Relaxed crystal structures

ErBiO3 (R3c), relaxed in r2SCAN:
{"group": "R3c", "cell": {"a": 5.991, "c": 14.92}, "sites": [["Er", "6a", 0, 0, 0], ["Bi", "6a", 0, 0, 0.2127], ["O", "18b", 0.0392, 0.4223, 0.2764]]}

ErBiO3 (Ibca), relaxed in r2SCAN:
{"group": "Ibca", "cell": {"a": 10.734, "b": 10.73, "c": 10.918}, "sites": [["Er", "8b", 0.25, 0.25, 0.25], ["Er", "8c", 0.9645, 0, 0.25], ["Bi", "8d", 0.25, 0.9681, 0], ["Bi", "8e", 0, 0.25, 0.9665], ["O", "16f", 0.3902, 0.1509, 0.3713], ["O", "16f", 0.3831, 0.39, 0.161], ["O", "16f", 0.1561, 0.3796, 0.3827]]}

RbErHgTe3 (Cmcm), relaxed in r2SCAN:
{"group": "Cmcm", "cell": {"a": 4.468, "b": 16.36, "c": 11.744}, "sites": [["Rb", "4c", 0, 0.246, 0.25], ["Er", "4a", 0, 0, 0], ["Hg", "4c", 0, 0.5431, 0.25], ["Te", "4c", 0, 0.931, 0.25], ["Te", "8f", 0, 0.3729, 0.5438]]}
